Relaxed structures from a DFT study of Cu on Pt's site at the intrinsic stacking fault on (111) in Pt (Fm-3m)

They can include metastable forms and reference structures, such as a clean host or a free molecule. Learned potentials proposed many of the starting structures, and made any amorphous part.

A guest at one site (CuPt131), relaxed in r2SCAN:
132
Lattice="8.3613 -4.8274 0 0 9.6548 0 0 0 25.1164" pbc="T T T"
Pt 5.576 -3.219 2.238
Pt 1.394 -0.803 2.249
Pt 4.181 -0.805 2.243
Pt 6.97 -0.805 2.238
Pt 0.002 1.608 2.249
Pt 2.786 1.608 2.249
Pt 5.573 1.608 2.238
Pt 1.394 4.023 2.243
Pt 4.179 4.022 2.238
Pt 6.967 4.023 2.243
Pt 0 6.438 2.238
Pt 2.787 6.438 2.238
Pt 6.971 -4.023 4.526
Pt 2.786 -1.606 4.526
Pt 5.573 -1.609 4.514
Pt 1.394 0.805 4.546
Pt 4.178 0.804 4.526
Pt 6.968 0.805 4.516
Pt 0.002 3.216 4.526
Pt 2.785 3.216 4.526
Pt 5.575 3.219 4.514
Pt 1.394 5.631 4.514
Pt 4.181 5.632 4.516
Pt 0.001 8.049 4.526
Pt 4.184 -2.414 6.792
Pt 6.969 -2.414 6.792
Pt 0.001 0.001 6.826
Pt 2.786 0.001 6.826
Pt 5.576 -0.003 6.792
Pt 1.394 2.413 6.826
Pt 4.18 2.413 6.792
Pt 6.965 2.413 6.792
Pt 0.001 4.83 6.792
Pt 2.786 4.83 6.792
Pt 5.572 4.825 6.792
Pt 1.394 7.242 6.792
Pt 1.394 -0.781 9.11
Pt 4.196 -0.813 9.066
Pt 6.986 -0.812 9.061
Pt 0.02 1.598 9.11
Pt 2.767 1.598 9.11
Pt 5.558 1.597 9.061
Pt 8.359 1.629 9.061
Pt 1.394 4.04 9.066
Pt 4.162 4.015 9.061
Pt 6.953 4.014 9.066
Pt 5.59 6.424 9.061
Pt 2.79 6.456 9.061
Pt 6.968 0.805 11.347
Pt 4.181 5.632 11.347
Pt 7.004 -4.031 11.357
Pt 2.776 -1.573 11.357
Pt 5.584 -1.615 11.351
Cu 1.394 0.805 11.379
Pt 4.144 0.796 11.357
Pt 0.026 3.191 11.357
Pt 2.761 3.191 11.357
Pt 5.565 3.213 11.351
Pt 1.394 5.643 11.351
Pt 0.011 8.082 11.357
Pt 1.394 -0.798 13.644
Pt 0.005 1.606 13.644
Pt 2.782 1.606 13.644
Pt 4.19 -0.81 13.677
Pt 6.979 -0.807 13.675
Pt 5.567 1.6 13.675
Pt 8.357 1.62 13.675
Pt 1.394 4.033 13.677
Pt 4.169 4.021 13.675
Pt 6.959 4.018 13.677
Pt 2.791 6.448 13.675
Pt 5.582 6.428 13.675
Pt 1.394 0.805 15.95
Pt 6.971 -4.025 15.973
Pt 2.787 -1.605 15.973
Pt 5.577 -1.611 15.975
Pt 4.177 0.802 15.973
Pt 6.968 0.805 15.978
Pt 0.004 3.216 15.973
Pt 2.783 3.216 15.973
Pt 5.571 3.216 15.975
Pt 1.394 5.636 15.975
Pt 4.181 5.632 15.978
Pt 0 8.05 15.973
Pt 4.181 -2.414 18.246
Pt 6.968 -2.414 18.243
Pt 0.002 0.001 18.239
Pt 2.785 0.001 18.239
Pt 5.574 -0.001 18.246
Pt 1.394 2.412 18.239
Pt 4.18 2.413 18.243
Pt 6.967 2.414 18.246
Pt 0 4.828 18.246
Pt 2.787 4.828 18.246
Pt 5.574 4.827 18.246
Pt 1.394 7.242 18.243
Pt 5.575 -3.218 20.52
Pt 1.394 -0.804 20.518
Pt 4.18 -0.804 20.52
Pt 6.968 -0.805 20.52
Pt 0.001 1.609 20.518
Pt 2.787 1.609 20.518
Pt 5.573 1.609 20.52
Pt 1.394 4.022 20.52
Pt 4.18 4.022 20.52
Pt 6.968 4.023 20.52
Pt 0 6.437 20.52
Pt 2.787 6.437 20.52
Pt 6.969 -4.023 22.8
Pt 2.787 -1.608 22.8
Pt 5.575 -1.61 22.799
Pt 1.394 0.805 22.802
Pt 4.18 0.804 22.8
Pt 6.968 0.805 22.798
Pt 0.001 3.218 22.8
Pt 2.786 3.218 22.8
Pt 5.573 3.218 22.799
Pt 1.394 5.633 22.799
Pt 4.181 5.632 22.798
Pt 0 8.047 22.8
Pt 4.181 -2.414 25.077
Pt 6.969 -2.414 25.078
Pt 0 0 25.084
Pt 2.787 0 25.084
Pt 5.574 0 25.077
Pt 1.394 2.414 25.084
Pt 4.179 2.413 25.078
Pt 6.967 2.414 25.077
Pt 0 4.828 25.077
Pt 2.787 4.828 25.077
Pt 5.574 4.827 25.077
Pt 1.394 7.242 25.078

A guest at one site (CuPt131), relaxed in r2SCAN:
132
Lattice="8.3613 -4.8274 0 0 9.6548 0 0 0 25.1164" pbc="T T T"
Pt 5.574 -3.218 2.24
Pt 1.395 -0.802 2.248
Pt 4.179 -0.802 2.248
Pt 6.966 -0.804 2.238
Pt 0.003 1.609 2.248
Pt 5.571 1.609 2.248
Pt 1.395 4.02 2.248
Pt 4.179 4.02 2.248
Pt 6.969 4.024 2.238
Pt 0 6.437 2.24
Pt 2.787 6.435 2.238
Pt 2.787 1.609 2.265
Pt 5.577 -1.61 4.522
Pt 8.36 -1.608 4.519
Pt 1.394 0.805 4.55
Pt 4.18 0.805 4.55
Pt 6.97 0.803 4.522
Pt 2.787 3.218 4.55
Pt 5.576 3.219 4.519
Pt 8.359 3.217 4.522
Pt 1.394 5.635 4.522
Pt 4.18 5.635 4.522
Pt 6.966 5.63 4.522
Pt 2.787 8.044 4.519
Pt 4.184 -2.391 6.798
Pt 6.986 -2.428 6.798
Pt 2.787 0.026 6.835
Pt 5.589 -0.008 6.799
Pt 1.416 2.401 6.835
Pt 4.158 2.401 6.835
Pt 6.949 2.4 6.798
Pt 0.022 4.818 6.798
Pt 2.787 4.844 6.799
Pt 5.553 4.818 6.798
Pt 8.347 4.819 6.799
Pt 1.391 7.264 6.798
Pt 5.574 -3.218 9.05
Pt 0 6.437 9.05
Pt 1.41 -0.771 9.058
Pt 4.164 -0.771 9.058
Pt 6.973 -0.808 9.052
Pt 0.037 1.606 9.058
Cu 2.787 1.609 9.078
Pt 5.537 1.606 9.058
Pt 1.414 3.992 9.058
Pt 4.16 3.992 9.058
Pt 6.962 4.02 9.052
Pt 2.787 6.443 9.052
Pt 6.98 -4.011 11.341
Pt 5.558 -1.605 11.341
Pt 8.352 -1.604 11.348
Pt 1.404 0.811 11.321
Pt 4.17 0.811 11.321
Pt 6.956 0.816 11.341
Pt 2.787 3.206 11.321
Pt 5.584 3.224 11.348
Pt 1.39 5.616 11.341
Pt 4.185 5.616 11.341
Pt 2.787 8.035 11.348
Pt 0.016 8.05 11.341
Pt 5.574 -3.218 13.673
Pt 1.393 -0.804 13.677
Pt 4.181 -0.804 13.677
Pt 6.969 -0.805 13.673
Pt 0.001 1.609 13.677
Pt 2.787 1.609 13.658
Pt 5.574 1.609 13.677
Pt 1.394 4.023 13.677
Pt 4.18 4.023 13.677
Pt 6.967 4.022 13.673
Pt 0 6.437 13.673
Pt 2.787 6.438 13.673
Pt 6.97 -4.021 15.976
Pt 5.572 -1.608 15.976
Pt 8.359 -1.608 15.98
Pt 1.397 0.806 15.975
Pt 4.178 0.806 15.975
Pt 6.965 0.806 15.976
Pt 2.787 3.215 15.975
Pt 5.577 3.22 15.98
Pt 1.393 5.629 15.976
Pt 4.181 5.629 15.976
Pt 0.003 8.047 15.976
Pt 2.787 8.043 15.98
Pt 4.181 -2.414 18.246
Pt 6.967 -2.414 18.246
Pt 0 0 18.247
Pt 2.787 0 18.247
Pt 5.574 0 18.247
Pt 1.393 2.414 18.247
Pt 4.181 2.414 18.247
Pt 6.968 2.414 18.246
Pt 0 4.828 18.246
Pt 2.787 4.827 18.247
Pt 5.574 4.828 18.246
Pt 1.393 7.241 18.246
Pt 5.574 -3.218 20.518
Pt 1.393 -0.803 20.523
Pt 4.181 -0.803 20.523
Pt 6.969 -0.805 20.521
Pt 0.001 1.608 20.523
Pt 2.787 1.609 20.525
Pt 5.573 1.608 20.523
Pt 1.395 4.023 20.523
Pt 4.179 4.023 20.523
Pt 6.967 4.022 20.521
Pt 0 6.437 20.518
Pt 2.787 6.438 20.521
Pt 6.967 -4.023 22.8
Pt 2.787 -1.608 22.801
Pt 5.575 -1.609 22.8
Pt 1.393 0.804 22.808
Pt 4.181 0.804 22.808
Pt 6.968 0.804 22.8
Pt 0.001 3.218 22.801
Pt 2.787 3.218 22.808
Pt 5.573 3.218 22.801
Pt 1.394 5.633 22.8
Pt 4.18 5.633 22.8
Pt -0.001 8.046 22.8
Pt 4.181 -2.412 25.078
Pt 6.969 -2.415 25.078
Pt 2.787 0.001 25.087
Pt 5.575 -0.001 25.083
Pt 1.395 2.413 25.087
Pt 4.18 2.413 25.087
Pt 6.967 2.412 25.078
Pt 0.002 4.827 25.078
Pt 2.787 4.829 25.083
Pt 5.572 4.827 25.078
Pt 8.36 4.827 25.083
Pt 1.393 7.243 25.078

A guest at one site (CuPt131), relaxed in r2SCAN:
132
Lattice="8.3613 -4.8274 0 0 9.6548 0 0 0 25.1164" pbc="T T T"
Pt 5.57 -3.216 2.241
Pt 4.182 -0.805 2.245
Pt 6.968 -0.803 2.245
Pt 2.791 1.612 2.241
Pt 5.573 1.608 2.245
Pt 1.394 4.024 2.245
Pt 4.179 4.022 2.245
Pt 0 6.432 2.241
Pt 2.788 6.436 2.245
Pt 1.393 -0.804 2.267
Pt 0 1.608 2.267
Pt 6.968 4.023 2.267
Pt 2.799 -1.616 4.525
Pt 5.592 -1.616 4.528
Pt 4.165 0.793 4.528
Pt 6.965 0.824 4.528
Pt 0 3.232 4.525
Pt 2.769 3.211 4.528
Pt 5.562 3.211 4.525
Pt 4.196 5.62 4.528
Pt 1.396 5.651 4.528
Pt 6.987 -4.034 4.554
Pt 1.374 0.793 4.554
Pt 0 8.068 4.554
Pt 4.179 -2.413 6.79
Pt 6.986 -2.447 6.788
Cu 0 0 6.783
Pt 2.749 0.001 6.788
Pt 5.574 0 6.791
Pt 1.375 2.381 6.788
Pt 4.182 2.414 6.79
Pt 6.987 2.446 6.788
Pt 0 4.826 6.79
Pt 2.787 4.827 6.791
Pt 5.612 4.828 6.788
Pt 1.374 7.273 6.788
Pt 5.561 -3.211 9.047
Pt 1.371 -0.792 9.014
Pt 4.164 -0.791 9.046
Pt 6.965 -0.826 9.046
Pt 0 1.584 9.014
Pt 2.8 1.617 9.047
Pt 5.594 1.617 9.046
Pt 1.397 4.001 9.046
Pt 4.198 4.036 9.046
Pt 6.99 4.036 9.014
Pt 0 6.421 9.047
Pt 2.767 6.445 9.046
Pt 6.971 -4.025 11.323
Pt 1.39 0.803 11.323
Pt 0 8.049 11.323
Pt 2.8 -1.617 11.352
Pt 5.581 -1.61 11.35
Pt 4.177 0.799 11.35
Pt 6.965 0.811 11.35
Pt 0 3.234 11.352
Pt 2.78 3.218 11.35
Pt 5.561 3.211 11.352
Pt 1.396 5.638 11.35
Pt 4.184 5.626 11.35
Pt 5.577 -3.22 13.677
Pt 1.392 -0.804 13.667
Pt 4.181 -0.806 13.684
Pt 6.969 -0.804 13.684
Pt 0 1.608 13.667
Pt 2.785 1.608 13.677
Pt 5.573 1.61 13.684
Pt 1.393 4.024 13.684
Pt 4.18 4.022 13.684
Pt 6.969 4.024 13.667
Pt 0 6.439 13.677
Pt 2.788 6.437 13.684
Pt 6.968 -4.023 15.977
Pt 2.783 -1.607 15.98
Pt 5.573 -1.609 15.982
Pt 1.393 0.804 15.977
Pt 4.181 0.806 15.982
Pt 6.969 0.804 15.982
Pt 0 3.214 15.98
Pt 2.788 3.218 15.982
Pt 5.578 3.22 15.98
Pt 1.393 5.631 15.982
Pt 4.18 5.633 15.982
Pt 0 8.046 15.977
Pt 4.18 -2.414 18.249
Pt 0 0 18.248
Pt 4.181 2.414 18.249
Pt 0 4.827 18.249
Pt 6.968 -2.415 18.25
Pt 2.786 0 18.25
Pt 5.574 0 18.25
Pt 1.393 2.413 18.25
Pt 6.968 2.415 18.25
Pt 2.787 4.827 18.25
Pt 5.575 4.827 18.25
Pt 1.393 7.242 18.25
Pt 5.575 -3.219 20.524
Pt 1.393 -0.804 20.529
Pt 4.181 -0.805 20.524
Pt 6.968 -0.804 20.524
Pt 0 1.609 20.529
Pt 2.787 1.609 20.524
Pt 5.574 1.609 20.524
Pt 1.393 4.023 20.524
Pt 4.181 4.022 20.524
Pt 6.968 4.023 20.529
Pt 0 6.437 20.524
Pt 2.788 6.437 20.524
Pt 6.968 -4.023 22.809
Pt 2.788 -1.61 22.806
Pt 5.576 -1.609 22.803
Pt 1.393 0.804 22.809
Pt 4.18 0.803 22.803
Pt 6.967 0.806 22.803
Pt 0 3.219 22.806
Pt 2.786 3.218 22.803
Pt 5.573 3.218 22.806
Pt 1.394 5.633 22.803
Pt 4.181 5.631 22.803
Pt 0 8.046 22.809
Pt 4.179 -2.413 25.079
Pt 6.97 -2.416 25.087
Pt 0 0 25.099
Pt 2.784 0 25.087
Pt 5.574 0 25.082
Pt 1.392 2.411 25.087
Pt 4.182 2.414 25.079
Pt 6.969 2.416 25.087
Pt 0 4.826 25.079
Pt 2.787 4.827 25.082
Pt 5.577 4.827 25.087
Pt 1.392 7.244 25.087

A guest at one site (CuPt131), relaxed in r2SCAN:
132
Lattice="8.3613 -4.8274 0 0 9.6548 0 0 0 25.1164" pbc="T T T"
Pt 2.787 0.023 0.002
Pt 1.413 2.402 0.002
Pt 4.161 2.402 0.002
Pt 5.574 -3.218 2.239
Pt 1.412 -0.773 2.238
Pt 4.162 -0.773 2.238
Pt 6.968 -0.804 2.238
Pt 0.037 1.609 2.238
Cu 2.787 1.609 2.239
Pt 5.537 1.609 2.238
Pt 1.412 3.991 2.238
Pt 4.162 3.991 2.238
Pt 6.968 4.023 2.238
Pt 0 6.437 2.239
Pt 2.787 6.436 2.238
Pt 6.984 -4.01 4.505
Pt 5.555 -1.602 4.505
Pt 8.348 -1.602 4.507
Pt 1.413 0.816 4.476
Pt 4.161 0.816 4.476
Pt 6.952 0.817 4.505
Pt 2.787 3.196 4.476
Pt 5.587 3.226 4.507
Pt 1.39 5.612 4.505
Pt 4.184 5.612 4.505
Pt 2.787 8.031 4.507
Pt 0.019 8.053 4.505
Pt 6.966 -2.412 6.782
Pt 2.787 0.001 6.759
Pt 5.577 -0.001 6.785
Pt 8.359 0.001 6.782
Pt 1.395 2.413 6.759
Pt 4.18 2.413 6.759
Pt 6.969 2.415 6.782
Pt 2.787 4.83 6.785
Pt 5.576 4.828 6.782
Pt 8.359 4.826 6.785
Pt 1.394 7.239 6.782
Pt 4.18 7.239 6.782
Pt 1.395 -0.802 9.047
Pt 4.179 -0.802 9.047
Pt 0.003 1.609 9.047
Pt 2.787 1.609 9.035
Pt 5.571 1.609 9.047
Pt 1.395 4.02 9.047
Pt 4.179 4.02 9.047
Pt 5.574 -3.218 9.052
Pt 6.969 -0.806 9.055
Pt 6.966 4.022 9.055
Pt 0 6.437 9.052
Pt 2.787 6.438 9.055
Pt 1.394 0.805 11.348
Pt 4.181 0.805 11.348
Pt 2.787 3.218 11.348
Pt 6.968 -4.023 11.353
Pt 2.787 -1.61 11.35
Pt 5.574 -1.609 11.353
Pt 6.968 0.805 11.353
Pt -0.001 3.219 11.35
Pt 5.575 3.219 11.35
Pt 1.393 5.632 11.353
Pt 4.181 5.632 11.353
Pt 0 8.046 11.353
Pt 5.574 -3.218 13.685
Pt 1.394 -0.804 13.684
Pt 4.18 -0.804 13.684
Pt 6.968 -0.804 13.684
Pt 0.001 1.609 13.684
Pt 2.787 1.609 13.683
Pt 5.573 1.609 13.684
Pt 1.394 4.022 13.684
Pt 4.18 4.022 13.684
Pt 6.968 4.023 13.684
Pt 0 6.437 13.685
Pt 2.787 6.436 13.684
Pt 6.969 -4.022 15.985
Pt 2.787 -1.61 15.985
Pt 5.573 -1.608 15.985
Pt 1.394 0.805 15.989
Pt 4.18 0.805 15.989
Pt 6.967 0.805 15.985
Pt 0 3.218 15.985
Pt 2.787 3.217 15.989
Pt 5.575 3.218 15.985
Pt 1.394 5.631 15.985
Pt 4.181 5.631 15.985
Pt 0.001 8.046 15.985
Pt 4.181 -2.413 18.253
Pt 6.968 -2.415 18.253
Pt 2.787 0.001 18.259
Pt 5.575 -0.001 18.256
Pt 1.394 2.413 18.259
Pt 4.18 2.413 18.259
Pt 6.967 2.413 18.253
Pt 0.001 4.827 18.253
Pt 2.787 4.828 18.256
Pt 5.573 4.827 18.253
Pt 8.36 4.827 18.256
Pt 1.393 7.242 18.253
Pt 5.574 -3.218 20.527
Pt 1.395 -0.802 20.532
Pt 4.179 -0.802 20.532
Pt 6.966 -0.804 20.525
Pt 0.003 1.609 20.532
Pt 2.787 1.609 20.546
Pt 5.571 1.609 20.532
Pt 1.395 4.02 20.532
Pt 4.179 4.02 20.532
Pt 6.969 4.024 20.525
Pt 0 6.437 20.527
Pt 2.787 6.435 20.525
Pt 5.576 -1.61 22.808
Pt 8.359 -1.608 22.804
Pt 1.394 0.805 22.831
Pt 4.18 0.805 22.831
Pt 6.969 0.804 22.808
Pt 2.787 3.218 22.831
Pt 5.577 3.22 22.804
Pt 8.36 3.218 22.808
Pt 1.394 5.634 22.808
Pt 4.181 5.634 22.808
Pt 6.966 5.631 22.808
Pt 2.787 8.043 22.804
Pt 4.184 -2.394 25.089
Pt 6.983 -2.426 25.089
Pt 5.587 -0.007 25.087
Pt 6.952 2.401 25.089
Pt 0.019 4.82 25.089
Pt 2.787 4.842 25.087
Pt 5.556 4.82 25.089
Pt 8.349 4.82 25.087
Pt 1.39 7.261 25.089

A guest at one site (CuPt131), relaxed in r2SCAN:
132
Lattice="8.3613 -4.8274 0 0 9.6548 0 0 0 25.1164" pbc="T T T"
Pt 5.563 -3.212 2.23
Pt 1.374 -0.793 2.199
Pt 4.165 -0.793 2.228
Pt 6.965 -0.824 2.228
Pt 0 1.587 2.199
Pt 2.799 1.616 2.23
Pt 5.592 1.616 2.228
Pt 1.396 4.004 2.228
Pt 4.196 4.035 2.228
Pt 6.987 4.034 2.199
Pt 0 6.423 2.23
Pt 2.769 6.444 2.228
Pt 6.968 -4.023 4.487
Pt 2.789 -1.61 4.513
Pt 5.572 -1.608 4.51
Pt 1.393 0.804 4.487
Pt 4.182 0.806 4.51
Pt 6.968 0.803 4.51
Pt 0 3.221 4.513
Pt 2.789 3.219 4.51
Pt 5.572 3.217 4.513
Pt 1.393 5.63 4.51
Pt 4.179 5.633 4.51
Pt 0 8.046 4.487
Pt 4.183 -2.415 6.788
Pt 6.969 -2.416 6.78
Pt 0 0 6.767
Pt 2.784 0 6.78
Pt 5.574 0 6.785
Pt 1.392 2.411 6.78
Pt 4.179 2.413 6.788
Pt 6.969 2.416 6.78
Pt 0 4.83 6.788
Pt 2.787 4.827 6.785
Pt 5.577 4.827 6.78
Pt 1.392 7.244 6.78
Pt 1.393 -0.804 9.048
Pt 0 1.608 9.048
Pt 6.968 4.023 9.048
Pt 5.574 -3.218 9.05
Pt 4.18 -0.804 9.053
Pt 6.968 -0.805 9.053
Pt 2.787 1.609 9.05
Pt 5.575 1.609 9.053
Pt 1.394 4.022 9.053
Pt 4.181 4.023 9.053
Pt 0 6.437 9.05
Pt 2.786 6.437 9.053
Pt 6.969 -4.023 11.351
Pt 2.788 -1.61 11.355
Pt 5.575 -1.61 11.354
Pt 1.393 0.804 11.351
Pt 4.18 0.804 11.354
Pt 6.968 0.806 11.354
Pt 0 3.219 11.355
Pt 2.786 3.218 11.354
Pt 5.573 3.218 11.355
Pt 1.394 5.633 11.354
Pt 4.182 5.631 11.354
Pt 0 8.047 11.351
Pt 5.573 -3.218 13.685
Pt 1.393 -0.804 13.689
Pt 4.18 -0.804 13.686
Pt 6.968 -0.806 13.686
Pt 0 1.608 13.689
Pt 2.788 1.61 13.685
Pt 5.575 1.61 13.686
Pt 1.394 4.022 13.686
Pt 4.182 4.024 13.686
Pt 6.969 4.023 13.689
Pt 0 6.435 13.685
Pt 2.786 6.437 13.686
Pt 6.968 -4.023 15.992
Pt 2.787 -1.609 15.99
Pt 5.575 -1.609 15.986
Pt 1.393 0.804 15.992
Pt 4.18 0.804 15.986
Pt 6.968 0.805 15.986
Pt 0 3.218 15.99
Pt 2.786 3.218 15.986
Pt 5.574 3.218 15.99
Pt 1.394 5.633 15.986
Pt 4.181 5.631 15.986
Pt 0 8.046 15.992
Pt 4.179 -2.413 18.252
Pt 6.969 -2.416 18.26
Pt 0 0 18.273
Pt 2.784 0 18.26
Pt 5.574 0 18.255
Pt 1.392 2.411 18.26
Pt 4.183 2.415 18.252
Pt 6.969 2.416 18.26
Pt 0 4.825 18.252
Pt 2.787 4.827 18.255
Pt 5.577 4.827 18.26
Pt 1.392 7.244 18.26
Pt 5.572 -3.217 20.527
Pt 4.182 -0.806 20.53
Pt 6.968 -0.803 20.53
Pt 2.789 1.61 20.527
Pt 5.572 1.608 20.53
Pt 1.393 4.025 20.53
Pt 4.179 4.022 20.53
Pt 0 6.434 20.527
Pt 2.789 6.436 20.53
Pt 1.393 -0.804 20.553
Pt 0 1.608 20.553
Pt 6.968 4.023 20.553
Pt 6.987 -4.034 22.841
Pt 2.799 -1.616 22.81
Pt 5.592 -1.616 22.812
Pt 1.374 0.793 22.841
Pt 4.165 0.793 22.812
Pt 6.965 0.824 22.812
Pt 0 3.232 22.81
Pt 2.769 3.211 22.812
Pt 5.563 3.212 22.81
Pt 4.196 5.62 22.812
Pt 1.396 5.651 22.812
Pt 0 8.068 22.841
Pt 4.181 -2.414 25.078
Pt 6.986 -2.446 25.078
Cu 0 0 25.078
Pt 2.75 0 25.078
Pt 5.574 0 25.078
Pt 1.375 2.382 25.078
Pt 4.181 2.414 25.078
Pt 6.986 2.446 25.078
Pt 0 4.827 25.078
Pt 2.787 4.827 25.078
Pt 5.611 4.827 25.078
Pt 1.375 7.273 25.078
